Relaxed structures from a DFT study of the reaction Si-N + H2O → Si-OH + H-N of one molecule with one Si-N bond in hydrogenated amorphous silicon carbonitride (SiCN:H) with 39% H (modelled as Si36N22C28H54)

They can include metastable forms, forms that only their symmetry keeps from distorting, and reference structures, such as a clean host or a free molecule. Many lattices were held, and may come from another functional. Learned potentials proposed many of the starting structures, and made any amorphous part.

A cell of the film with the gas or its products, at a minimum along the reaction's path (28 C, 56 H, 22 N, 1 O and 36 Si atoms), relaxed in r2SCAN+rVV10:
143
Lattice="11.5693 0.2679 -0.4327 0.2692 11.4984 0.0281 -0.4302 0.0328 11.6362" pbc="T T T"
C 7.812 11.076 0.042
Si 8.791 0.963 0.23
H 8.268 3.381 0.209
N 4.928 2.944 0.283
H 3.517 9.548 0.511
H 0.309 3.451 0.578
C 0.133 2.391 0.726
H 11.46 8.414 0.692
H 0.532 5.357 0.795
H 6.871 6.216 0.834
C 8.001 2.57 0.905
Si 3.416 3.704 0.86
C 0.767 8.795 0.995
H 4.695 10.787 1.043
Si 1.734 1.504 1.109
H 10.972 2.626 1.099
Si 0.344 10.631 1.099
C 4.983 0.22 1.172
Si 6.251 3.035 1.442
Si 4.508 6.727 1.41
H 6.639 7.872 1.419
C 10.412 11.736 1.489
C 6.392 6.819 1.613
H 10.699 1.125 1.793
H 8.542 2.819 1.835
H 6.411 4.442 1.834
Si 6.927 11.038 1.765
N 1.761 11.41 1.762
C 3.564 5.181 1.954
C 2.874 2.422 2.179
H 4.214 8.951 2.383
Si 4.275 1.253 2.526
C 3.662 8.007 2.484
Si 1.792 8.396 2.536
H 4.309 4.727 2.641
H 6.839 6.539 2.565
H 0.09 6.604 2.706
N 7.759 0.386 2.882
N 5.693 2.2 2.88
N 6.269 9.822 2.881
Si 9.645 11.267 3.147
C 1.001 6.886 3.238
H 6.947 9.136 3.224
Si 2.186 5.482 3.349
H 9.577 9.782 3.264
Si 2.11 11.309 3.437
N 1.559 9.702 3.688
Si 2.066 2.649 3.826
N 1.158 4.122 3.817
C 3.628 0.116 3.854
Si 6.851 1.451 3.922
N 1.017 1.245 4.055
H 7.36 3.627 4.103
H 5.646 6.823 4.13
Si 4.271 7.375 4.203
Si 5.308 10.429 4.247
H 0.721 7.054 4.287
N 7.715 2.782 4.55
H 10.781 5.758 4.563
H 1.418 9.343 4.622
N 10.215 0.264 4.668
N 3.3 5.929 4.66
Si 11.342 1.602 4.807
N 10.485 3.121 4.81
H 5.408 4.393 4.915
C 5.887 0.435 5.13
Si -0.017 4.245 5.145
H 9.431 8.658 5.22
C 4.611 8.93 5.256
Si 4.129 1.103 5.409
C 3.187 2.788 5.382
H 8.57 5.617 5.391
Si 4.037 4.53 5.473
Si 8.937 3.165 5.691
H 3.703 9.317 5.737
H 8.247 9.839 5.81
H 6.476 0.304 6.043
C 9.223 9.382 6.014
H 5.3 8.635 6.063
H 1.394 10.215 6.064
Si 10.575 10.666 6.132
C 8.632 4.922 6.236
H 0.685 8.572 6.152
N 0.908 4.243 6.619
C 0.704 9.566 6.619
N 0.687 1.474 6.722
Si 1.862 2.797 6.816
H 7.673 4.965 6.769
H 1.461 5.092 6.758
N 3.783 0.31 6.886
H 9.41 5.283 6.917
H 4.495 10.89 6.95
H 9.148 8.833 6.959
N 8.493 2.171 7.112
N 4.073 4.927 7.149
H 7.564 2.579 7.29
H 4.118 5.907 7.411
C 10.559 11.54 7.817
H 7.091 11.059 7.89
H 5.484 2.933 8.084
H 2.774 8.63 8.167
Si 0.277 0.849 8.269
Si 8.751 0.958 8.331
Si 1.575 9.518 8.261
Si 3.24 0.773 8.431
C 2.77 2.615 8.435
Si 4.265 3.747 8.396
N 7.694 11.358 8.652
H -0.168 4.941 8.825
C 1.991 11.257 8.791
H 9.227 8.602 9.146
H 5.522 1.053 9.263
H 10.535 6.448 9.318
Si 10.823 10.381 9.325
C 11.005 5.458 9.384
N 0.146 2.145 9.473
N 0.489 8.919 9.493
H 10.236 4.719 9.628
C 4.61 0.645 9.703
H 4.5 4.478 9.656
H 6.588 9.292 9.756
C 9.336 9.39 9.906
H 5.086 11.076 9.91
H 8.476 2.639 10.047
Si 1.738 2.652 10.007
Si 7.707 10.249 10.029
C 8.957 1.65 10.106
Si 10.759 1.802 10.38
H 3.499 9.368 10.439
Si 1.861 11.2 10.626
H 2.617 6.655 10.655
H 9.618 8.878 10.834
N 1.635 6.79 10.909
Si 1.251 8.438 11.018
C 0.004 11.255 11.011
N 1.92 4.022 11.092
Si 0.775 5.343 11.096
H 5.047 7.117 11.063
C 2.689 9.602 11.137
C 2.264 1.311 11.184
H 6.557 11.678 11.224
Si 4.093 1.326 11.364
O 4.153 6.936 11.376

A cell of the film after the reaction (28 C, 56 H, 22 N, 1 O and 36 Si atoms), relaxed in r2SCAN+rVV10:
143
Lattice="11.5693 0.2679 -0.4327 0.2692 11.4984 0.0281 -0.4302 0.0328 11.6362" pbc="T T T"
C 7.822 11.078 0.044
Si 8.805 0.957 0.242
H 8.29 3.381 0.236
N 4.942 2.938 0.306
H 3.505 9.501 0.493
H 0.33 3.447 0.626
H 6.786 6.228 0.69
H 11.479 8.382 0.684
C 0.15 2.386 0.755
C 8.02 2.565 0.925
Si 3.435 3.696 0.894
H 0.792 5.554 0.871
C 0.799 8.744 0.977
Si 1.751 1.489 1.124
H 10.989 2.605 1.127
Si 0.366 10.605 1.098
H 4.702 10.776 1.05
C 4.992 0.207 1.184
H 6.569 7.889 1.224
Si 4.493 6.7 1.393
Si 6.269 3.035 1.461
C 6.367 6.843 1.489
C 10.43 11.707 1.491
H 10.732 1.088 1.794
Si 6.939 11.021 1.767
N 1.776 11.392 1.766
H 8.558 2.809 1.86
H 6.432 4.443 1.857
C 3.573 5.154 2.013
C 2.886 2.403 2.197
H 6.877 6.613 2.424
H 4.224 8.929 2.376
Si 4.29 1.239 2.54
C 3.668 7.989 2.498
Si 1.814 8.376 2.547
H 4.319 4.698 2.696
H 0.094 6.596 2.768
N 7.771 0.373 2.883
N 5.706 2.189 2.892
N 6.276 9.808 2.88
H 6.909 9.065 3.179
Si 9.656 11.26 3.154
C 1.02 6.879 3.273
H 9.599 9.777 3.291
Si 2.21 5.472 3.386
Si 2.121 11.298 3.446
N 1.551 9.694 3.68
Si 2.083 2.641 3.844
N 1.174 4.115 3.845
C 3.64 0.101 3.87
Si 6.868 1.439 3.927
N 1.029 1.237 4.065
H 7.367 3.614 4.106
H 5.669 6.801 4.086
Si 4.298 7.362 4.202
H 0.764 7.063 4.326
Si 5.328 10.412 4.253
N 7.734 2.771 4.548
H 10.807 5.767 4.589
H 1.387 9.332 4.608
N 10.214 0.284 4.673
N 3.323 5.928 4.694
Si 11.352 1.613 4.815
N 10.499 3.133 4.829
H 5.433 4.388 4.932
C 5.905 0.422 5.135
Si 0.002 4.251 5.17
H 9.432 8.67 5.252
C 4.652 8.909 5.262
Si 4.149 1.093 5.42
C 3.207 2.783 5.398
H 8.555 5.621 5.351
Si 4.064 4.525 5.495
Si 8.943 3.178 5.694
H 3.743 9.286 5.752
H 8.248 9.861 5.817
H 6.496 0.288 6.046
C 9.222 9.407 6.034
H 1.382 10.251 6.028
H 0.682 8.606 6.146
H 5.349 8.616 6.063
Si 10.571 10.693 6.136
C 8.623 4.942 6.208
N 0.934 4.255 6.644
C 0.705 9.606 6.601
N 0.701 1.49 6.731
H 7.666 4.989 6.742
H 1.508 5.096 6.747
Si 1.885 2.803 6.83
N 3.809 0.306 6.902
H 9.399 5.324 6.881
H 9.14 8.874 6.987
H 4.523 10.889 6.971
N 8.506 2.216 7.137
N 4.104 4.917 7.174
H 7.592 2.649 7.335
H 4.272 5.886 7.428
C 10.563 11.575 7.817
H 7.079 11.116 7.902
H 5.508 2.906 8.104
H 2.76 8.645 8.15
Si 1.581 9.565 8.233
Si 0.287 0.871 8.277
Si 8.756 0.989 8.341
Si 3.262 0.781 8.441
Si 4.3 3.736 8.42
C 2.792 2.619 8.45
H 11.192 5.096 8.551
N 7.704 11.388 8.656
C 2.004 11.28 8.793
H 9.239 8.613 9.154
H 5.538 1.045 9.284
Si 10.816 10.414 9.313
N 0.479 8.961 9.447
N 0.165 2.153 9.493
H 1.597 6.756 9.545
C 10.882 5.338 9.576
H 10.35 6.298 9.553
C 4.622 0.642 9.721
H 4.537 4.459 9.683
H 6.591 9.312 9.735
H 10.185 4.561 9.894
C 9.343 9.413 9.902
H 5.091 11.072 9.929
Si 1.763 2.647 10.024
Si 7.705 10.26 10.021
C 8.976 1.66 10.123
H 8.495 2.649 10.076
Si 10.777 1.806 10.399
H 3.507 9.343 10.427
N 1.518 6.786 10.565
Si 1.877 11.198 10.626
H 9.624 8.915 10.838
H 3.123 6.735 10.983
Si 1.226 8.451 10.959
C 0.02 11.253 11.018
N 1.936 4.016 11.117
Si 0.789 5.324 11.111
C 2.688 9.579 11.115
H 6.299 0.191 11.207
C 2.28 1.303 11.198
Si 4.11 1.322 11.383
O 4.012 6.833 11.4

A cell of the film with the gas or its products, at a minimum along the reaction's path (28 C, 56 H, 22 N, 1 O and 36 Si atoms), relaxed in r2SCAN+rVV10:
143
Lattice="11.2074 -0.1609 0 -0.1613 11.5685 -0.4409 -0.002 -0.445 11.0987" pbc="T T T"
C 5.557 8.354 -0.257
C 0.977 7.976 -0.172
Si 3.707 2.157 -0.038
N 8.131 6.777 0.145
H 0.063 8.509 0.13
N 6.468 10.959 0.101
N 3.322 3.841 0.216
C 5.608 2.399 0.311
Si 4.67 6.856 0.41
Si 7.45 5.204 0.461
H 10.025 10.669 0.607
N 5.713 5.454 0.7
H 1.516 7.65 0.712
N 9.018 10.616 0.743
H 6.329 0.328 0.765
Si 2.834 11.045 0.832
H 8.608 7.2 0.936
Si 5.795 9.678 0.975
Si 4.865 3.994 1.062
H 5.887 1.817 1.2
N 3.171 1.209 1.31
H 0.607 11.248 1.394
H 8.27 3.195 1.639
H 3.037 8.087 1.736
N 4.283 10.244 1.654
H 0.303 2.237 1.895
C 8.151 4.248 1.927
C 3.686 7.233 1.925
C 1.395 10.745 1.963
H 3.059 6.364 2.149
N 7.037 9.21 2.098
H 1.123 9.686 2.063
H 9.13 4.629 2.23
Si 8.582 9.963 2.314
H 0.374 4.786 2.559
H 9.592 8.918 2.602
H 10.396 11.097 2.574
H 7.646 7.526 2.73
C 4.265 3.622 2.764
H 7.507 4.281 2.813
H 4.285 7.474 2.8
Si 3.45 1.941 2.92
H 3.558 4.42 3.024
H 6.618 9.223 3.035
O 8.145 6.814 3.186
H 5.704 1.238 3.303
Si 0.425 2.566 3.342
Si 4.415 10.73 3.332
N 0.478 4.283 3.434
H 5.048 3.63 3.522
H 7.459 6.274 3.6
C 4.753 0.963 3.778
H 1.202 7.258 3.795
H 5.677 7.47 3.893
N 8.451 10.888 3.898
H 9.385 2.212 4.01
Si 1.719 -0.147 4.15
C 1.959 1.772 4.08
N 10.267 1.754 4.243
H 3.775 6.142 4.153
N 2.93 10.525 4.244
Si 10.189 0.023 4.345
N 5.779 10.07 4.302
H 7.136 1.907 4.645
C 1.27 6.86 4.818
N 0.195 11.177 4.814
H 5.075 4.742 4.904
Si 0.504 5.142 4.932
H 9.391 5.773 4.972
Si 5.667 8.451 5.003
Si 7.096 11.097 5.012
Si 3.088 6.819 5.25
H 8.113 8.171 5.282
H 0.698 7.548 5.454
Si 4.965 1.294 5.59
C 6.822 1.373 5.552
C 9.998 5.143 5.635
H 9.53 4.155 5.709
Si 2.187 2.564 5.836
C 3.971 8.403 5.806
H 7.258 4.551 5.948
C 7.269 7.952 5.947
Si 3.353 10.193 5.884
N 1.521 4.179 5.96
H 7.209 6.861 6.062
Si 4.839 4.405 6.327
C 3.999 2.669 6.415
H 9.488 1.927 6.501
H 9.989 5.594 6.634
N 4.647 -0.078 6.686
C 6.678 4.172 6.802
C 3.642 5.829 6.847
H 0.154 2.196 6.886
C 7.263 10.668 6.893
Si 0.709 -0.096 6.97
C 1.107 1.704 7.125
Si 7.2 2.368 7.078
C 2.018 10.449 7.151
H 1.574 9.461 7.307
Si 2.032 5.037 7.388
Si 4.155 7.522 7.421
H 10.103 9.742 7.365
C 8.954 1.893 7.457
H 1.059 6.138 7.644
Si 7.163 8.874 7.554
C 10.298 10.799 7.602
H 6.966 4.796 7.654
Si 5.818 -0.158 7.982
N 5.645 8.147 8.035
Si 8.81 0.15 8.176
Si 4.426 2.298 8.243
H 9.501 2.501 8.187
C 6.119 1.608 8.41
H 10.73 10.78 8.618
H 0.68 8.791 8.741
Si 1.564 2.287 8.821
N 2.021 3.985 8.781
N 3.249 8.137 8.809
Si 2.923 11.047 8.756
N 4.64 3.878 8.916
C 4.731 10.609 8.951
H 6.937 6.259 9.12
H 7.827 4.09 9.181
H 9.128 8.609 9.171
C 3.116 1.344 9.329
H 5.565 4.113 9.264
C 8.053 8.823 9.29
Si 4.798 8.805 9.376
H 3.29 6.646 9.672
Si 1.812 8.631 9.682
H 0.445 2.083 9.787
Si 3.302 4.347 9.895
C 8.358 0.483 10.004
Si 6.965 1.885 10.063
C 7.857 3.573 10.144
Si 7.234 7.314 10.121
H 5.129 -0.334 10.255
H 8.931 3.38 10.307
N 2.346 10.2 10.275
H 9.269 0.946 10.425
N 3.473 5.93 10.377
H 0.653 6.632 10.386
Si 7.987 10.407 10.448

A cell of the film with the gas or its products, at a minimum along the reaction's path (28 C, 56 H, 22 N, 1 O and 36 Si atoms), relaxed in r2SCAN+rVV10:
143
Lattice="11.2074 -0.1609 0 -0.1613 11.5685 -0.4409 -0.002 -0.445 11.0987" pbc="T T T"
C 0.93 7.99 -0.206
C 5.476 8.364 -0.25
Si 3.646 2.157 -0.022
H 0.019 8.534 0.085
N 3.248 3.843 0.23
N 8.035 6.805 0.199
C 5.542 2.398 0.336
N 6.477 10.981 0.267
Si 4.582 6.871 0.405
Si 7.373 5.248 0.537
H 6.174 0.307 0.704
N 5.626 5.47 0.694
H 1.435 7.653 0.692
H 10.007 10.628 0.686
H 8.779 7.125 0.816
N 8.999 10.594 0.807
Si 2.786 11.038 0.841
Si 5.731 9.66 1.013
Si 4.796 4.004 1.068
H 5.816 1.822 1.23
N 3.115 1.206 1.325
H 0.56 11.239 1.407
H 2.944 8.093 1.739
N 4.22 10.248 1.666
H 0.267 2.196 1.911
C 3.607 7.25 1.928
N 7.001 9.12 2.041
C 1.349 10.734 1.97
H 9.021 4.226 2.117
H 1.078 9.674 2.068
C 7.965 4.516 2.156
H 2.992 6.374 2.162
O 10.352 6.58 2.153
H 7.387 3.604 2.366
Si 8.482 9.931 2.354
H 6.925 8.197 2.459
H 0.988 4.664 2.629
H 10.483 5.713 2.578
H 10.392 11.155 2.585
H 9.478 8.89 2.715
C 4.202 3.634 2.772
H 4.21 7.501 2.798
Si 3.411 1.939 2.932
H 10.228 7.219 2.868
H 3.498 4.433 3.034
H 7.819 5.203 2.998
H 5.677 1.264 3.318
Si 4.4 10.745 3.335
Si 0.381 2.555 3.351
N 0.413 4.297 3.39
H 4.987 3.654 3.529
C 4.726 0.983 3.791
H 1.239 7.231 3.762
H 5.73 7.468 3.85
N 8.413 10.918 3.89
H 9.339 2.234 4.036
C 1.921 1.77 4.089
H 3.809 6.123 4.15
Si 1.683 -0.154 4.158
N 10.226 1.791 4.276
N 5.757 10.11 4.293
N 2.908 10.543 4.251
Si 10.156 0.046 4.35
H 7.109 1.938 4.677
C 1.292 6.84 4.789
N 0.155 11.18 4.827
H 5.094 4.711 4.922
Si 0.515 5.129 4.919
Si 5.69 8.483 4.937
H 9.363 5.74 4.955
Si 7.062 11.113 5.01
Si 3.111 6.81 5.234
H 8.142 8.238 5.301
H 0.726 7.539 5.42
Si 4.944 1.301 5.607
C 6.8 1.393 5.579
C 9.996 5.117 5.599
H 9.534 4.127 5.67
Si 2.168 2.556 5.848
C 3.987 8.402 5.77
C 7.276 7.98 5.928
Si 3.348 10.194 5.881
N 1.514 4.177 5.96
H 7.254 4.585 6.03
H 7.225 6.886 6.014
Si 4.831 4.401 6.344
C 3.977 2.67 6.436
H 9.472 1.937 6.561
H 9.987 5.56 6.602
N 4.627 -0.07 6.711
C 3.636 5.83 6.844
H 0.127 2.191 6.884
C 6.66 4.18 6.861
C 7.245 10.68 6.904
Si 0.685 -0.101 6.982
C 1.08 1.701 7.13
Si 7.177 2.374 7.115
C 2.008 10.446 7.148
H 1.564 9.459 7.306
Si 2.023 5.042 7.385
Si 4.148 7.533 7.4
H 10.088 9.745 7.43
C 8.928 1.899 7.512
H 1.048 6.146 7.628
Si 7.143 8.886 7.561
C 10.281 10.808 7.638
H 6.921 4.779 7.741
Si 5.802 -0.149 8.002
N 5.625 8.161 8.03
Si 8.784 0.149 8.216
H 9.465 2.507 8.249
Si 4.397 2.3 8.267
C 6.094 1.619 8.446
H 0.656 8.807 8.715
H 10.725 10.813 8.65
Si 1.529 2.287 8.822
N 1.983 3.985 8.774
N 3.221 8.146 8.779
Si 2.906 11.047 8.763
N 4.598 3.877 8.949
C 4.723 10.615 8.978
H 6.859 6.274 9.157
H 9.081 8.613 9.233
C 3.08 1.343 9.341
H 5.518 4.123 9.3
H 7.871 4.084 9.334
C 8.003 8.831 9.329
Si 4.761 8.804 9.372
H 3.229 6.642 9.652
Si 1.782 8.634 9.662
H 0.411 2.087 9.789
Si 3.245 4.348 9.905
C 8.311 0.469 10.05
Si 6.923 1.881 10.115
Si 7.169 7.331 10.157
H 5.099 -0.324 10.284
C 7.837 3.548 10.291
N 2.321 10.197 10.274
N 3.391 5.937 10.374
H 0.593 6.647 10.357
H 9.214 0.941 10.479
H 8.897 3.331 10.503
Si 7.954 10.406 10.524

A cell of the film with the gas or its products, at a minimum along the reaction's path (28 C, 56 H, 22 N, 1 O and 36 Si atoms), relaxed in r2SCAN+rVV10:
143
Lattice="11.2074 -0.1609 0 -0.1613 11.5685 -0.4409 -0.002 -0.445 11.0987" pbc="T T T"
C 5.493 8.318 -0.308
C 0.941 8.036 -0.224
H -0.016 8.566 -0.093
Si 3.706 2.147 -0.025
H 9.018 6.89 0.13
N 3.314 3.834 0.206
N 8.002 6.858 0.233
C 5.592 2.368 0.346
H 10.126 10.67 0.524
N 6.543 10.817 0.474
Si 7.382 5.248 0.589
Si 4.544 6.856 0.566
N 5.661 5.432 0.709
H 1.388 7.877 0.749
H 6.125 0.073 0.848
N 9.141 10.559 0.756
Si 2.852 11.012 0.849
Si 4.844 3.979 1.075
H 5.872 1.752 1.21
Si 5.752 9.391 1.151
N 3.18 1.185 1.322
H 2.237 6.097 1.335
H 0.626 11.287 1.431
H 7.749 8.146 1.506
N 4.243 10.191 1.682
C 3.074 6.653 1.758
H 0.348 2.193 1.914
H 2.745 7.661 2.046
O 5.301 7.797 1.972
C 1.402 10.748 1.982
N 7.416 8.962 2.092
H 1.102 9.697 2.071
C 8.078 4.658 2.222
H 9.175 4.663 2.253
H 7.752 3.624 2.411
Si 8.853 9.993 2.379
H 0.8 4.74 2.545
H 10.424 11.145 2.604
H 3.38 6.181 2.685
H 9.874 8.964 2.716
C 4.268 3.592 2.781
Si 3.492 1.905 2.929
H 5.12 7.565 2.895
H 7.705 5.278 3.047
H 7.142 8.509 2.962
H 3.547 4.362 3.07
H 5.759 1.218 3.301
Si 4.457 10.711 3.326
Si 0.487 2.558 3.35
N 0.523 4.277 3.406
H 5.071 3.61 3.52
C 4.812 0.943 3.785
H 1.318 7.252 3.764
N 8.531 10.894 3.922
C 2.008 1.752 4.096
H 9.446 2.25 4.058
H 5.888 7.339 4.1
Si 1.767 -0.157 4.17
H 4.013 6.215 4.177
N 5.883 10.042 4.219
N 10.328 1.79 4.283
N 2.981 10.531 4.269
Si 10.249 0.066 4.404
H 7.202 1.92 4.673
C 1.4 6.841 4.779
N 0.239 11.174 4.844
H 5.162 4.69 4.923
Si 0.606 5.137 4.902
H 9.47 5.749 4.916
Si 5.788 8.485 5.041
Si 7.152 11.092 5.008
Si 3.213 6.829 5.239
H 0.844 7.525 5.436
H 8.263 8.271 5.352
Si 5.033 1.284 5.596
C 6.893 1.371 5.573
C 10.096 5.161 5.598
H 9.632 4.175 5.716
Si 2.25 2.553 5.845
C 4.069 8.424 5.791
N 1.599 4.176 5.949
Si 3.422 10.201 5.897
H 7.341 4.561 6.012
C 7.406 7.995 5.983
H 7.359 6.9 6.052
C 4.061 2.65 6.43
Si 4.914 4.387 6.35
H 9.568 1.912 6.626
H 10.084 5.655 6.576
N 4.742 -0.099 6.689
C 6.75 4.16 6.847
C 3.723 5.835 6.836
H 0.207 2.202 6.881
C 7.327 10.675 6.913
Si 0.762 -0.096 7.003
C 1.154 1.703 7.128
Si 7.258 2.357 7.119
C 2.089 10.458 7.161
H 1.651 9.467 7.307
Si 2.104 5.039 7.377
Si 4.226 7.539 7.406
H 10.182 9.743 7.492
C 8.998 1.884 7.561
H 1.133 6.145 7.621
Si 7.231 8.898 7.593
H 7.02 4.756 7.727
C 10.361 10.814 7.677
Si 5.887 -0.151 8.01
N 5.702 8.18 8.021
Si 8.849 0.133 8.263
Si 4.472 2.287 8.263
H 9.518 2.503 8.302
C 6.171 1.615 8.449
H 0.747 8.783 8.667
H 10.819 10.842 8.682
Si 1.608 2.289 8.819
N 2.07 3.977 8.757
N 3.297 8.18 8.751
Si 2.984 11.043 8.78
N 4.681 3.866 8.921
H 6.941 6.229 9.035
C 4.814 10.63 8.997
C 3.151 1.333 9.335
H 5.595 4.109 9.291
H 9.114 8.592 9.288
H 7.97 4.061 9.4
Si 4.832 8.821 9.372
C 8.033 8.802 9.357
H 3.518 6.596 9.516
Si 1.857 8.622 9.636
H 0.488 2.095 9.787
Si 3.338 4.357 9.886
C 8.311 0.416 10.1
Si 6.968 1.865 10.143
Si 7.114 7.287 10.064
H 5.198 -0.309 10.306
N 3.521 5.948 10.293
N 2.386 10.18 10.274
C 7.907 3.532 10.361
H 0.734 6.611 10.428
H 9.207 0.862 10.573
H 8.956 3.286 10.598
Si 7.944 10.351 10.589

A cell of the film after the reaction (28 C, 56 H, 22 N, 1 O and 36 Si atoms), relaxed in r2SCAN+rVV10:
143
Lattice="11.2074 -0.1609 0 -0.1613 11.5685 -0.4409 -0.002 -0.445 11.0987" pbc="T T T"
C 0.97 7.991 -0.211
Si 3.636 2.149 -0.059
H 8.976 6.81 -0.078
N 7.976 6.803 0.133
H 0.051 8.521 0.084
N 3.26 3.837 0.184
C 5.524 2.346 0.328
Si 4.534 6.826 0.351
Si 7.346 5.215 0.524
H 10.127 10.352 0.535
N 6.573 10.711 0.5
N 5.618 5.438 0.615
H 1.534 7.727 0.678
N 9.141 10.307 0.802
Si 2.719 11.071 0.794
Si 4.796 3.974 1.04
Si 5.517 9.469 0.988
H 5.741 1.688 1.177
N 3.06 1.231 1.287
H 6.594 0.047 1.38
H 0.46 11.116 1.444
N 4.107 10.262 1.587
H 8.424 7.661 1.836
H 2.784 6.28 1.939
C 3.544 7.069 1.89
H 3.048 8.041 1.921
H 0.122 2.232 1.974
C 1.336 10.718 1.953
O 5.933 8.428 2.138
H 1.219 9.637 2.081
C 7.972 4.664 2.197
H 9.066 4.688 2.275
H 7.66 3.628 2.397
H 0.624 4.803 2.549
H 6.888 8.357 2.481
Si 9.102 9.815 2.505
C 4.198 3.633 2.744
N 8.361 8.254 2.677
H 4.195 7.012 2.752
H 10.5 9.507 2.822
Si 3.405 1.941 2.899
H 10.606 0.053 2.989
H 3.48 4.423 2.994
H 7.549 5.296 2.989
H 5.692 1.284 3.278
Si 4.414 10.72 3.269
Si 0.36 2.614 3.392
N 0.411 4.334 3.422
H 4.979 3.66 3.505
H 8.673 7.737 3.495
C 4.746 0.966 3.739
H 1.202 7.268 3.773
N 8.557 10.868 3.893
H 5.732 7.236 4.014
Si 1.695 -0.141 4.125
C 1.922 1.783 4.057
H 3.743 6.031 4.135
N 5.83 10.065 4.2
N 2.93 10.557 4.213
Si 10.206 0.2 4.398
H 9.4 2.462 4.382
N 10.266 1.935 4.473
H 7.156 1.913 4.659
C 1.274 6.871 4.797
N 0.185 11.214 4.81
H 5.129 4.698 4.901
Si 0.504 5.162 4.931
Si 5.723 8.425 4.885
H 9.319 5.624 4.973
Si 7.128 11.057 4.96
Si 3.102 6.796 5.194
H 8.209 8.283 5.349
H 0.733 7.575 5.443
C 6.854 1.343 5.548
Si 4.982 1.262 5.567
C 10.016 5.172 5.69
C 3.995 8.391 5.701
Si 2.185 2.555 5.818
Si 3.364 10.178 5.836
N 1.525 4.177 5.932
C 7.326 7.976 5.922
H 9.618 4.194 5.977
H 7.289 4.532 6.006
H 7.305 6.88 5.983
Si 4.86 4.378 6.32
C 4.008 2.639 6.398
H 10.024 5.801 6.588
N 4.671 -0.112 6.67
H 9.534 1.876 6.679
H 0.15 2.191 6.849
C 6.693 4.13 6.837
C 3.652 5.814 6.811
C 7.272 10.652 6.89
Si 0.708 -0.102 6.963
C 1.097 1.697 7.104
Si 7.206 2.321 7.109
C 2.034 10.442 7.115
Si 4.141 7.524 7.326
H 1.587 9.457 7.274
Si 2.039 5.031 7.356
H 10.143 9.717 7.444
Si 7.143 8.872 7.532
C 8.935 1.846 7.594
H 1.074 6.141 7.614
C 10.315 10.786 7.644
H 6.964 4.724 7.717
Si 5.825 -0.18 7.981
N 5.607 8.17 7.953
Si 4.419 2.272 8.235
Si 8.794 0.081 8.267
H 9.438 2.463 8.347
C 6.114 1.583 8.44
H 10.783 10.804 8.646
N 1.99 3.964 8.733
N 3.191 8.151 8.694
H 0.625 8.771 8.68
Si 2.921 11.044 8.735
Si 1.539 2.273 8.789
N 4.614 3.856 8.902
H 6.789 6.227 9.004
C 4.748 10.61 8.981
H 9.041 8.505 9.213
C 3.09 1.333 9.303
H 5.529 4.093 9.272
Si 4.725 8.795 9.281
C 7.968 8.75 9.311
H 7.95 3.962 9.373
H 3.255 6.605 9.544
Si 1.772 8.632 9.606
H 0.427 2.072 9.765
Si 3.254 4.323 9.851
Si 7.053 7.267 10.033
C 8.284 0.326 10.132
Si 6.916 1.792 10.142
N 2.29 10.199 10.221
H 5.161 -0.38 10.321
C 7.868 3.458 10.346
N 3.36 5.917 10.291
H 0.678 6.614 10.388
H 9.177 0.816 10.567
H 8.913 3.213 10.606
Si 7.978 10.218 10.612
C 5.389 7.865 10.707
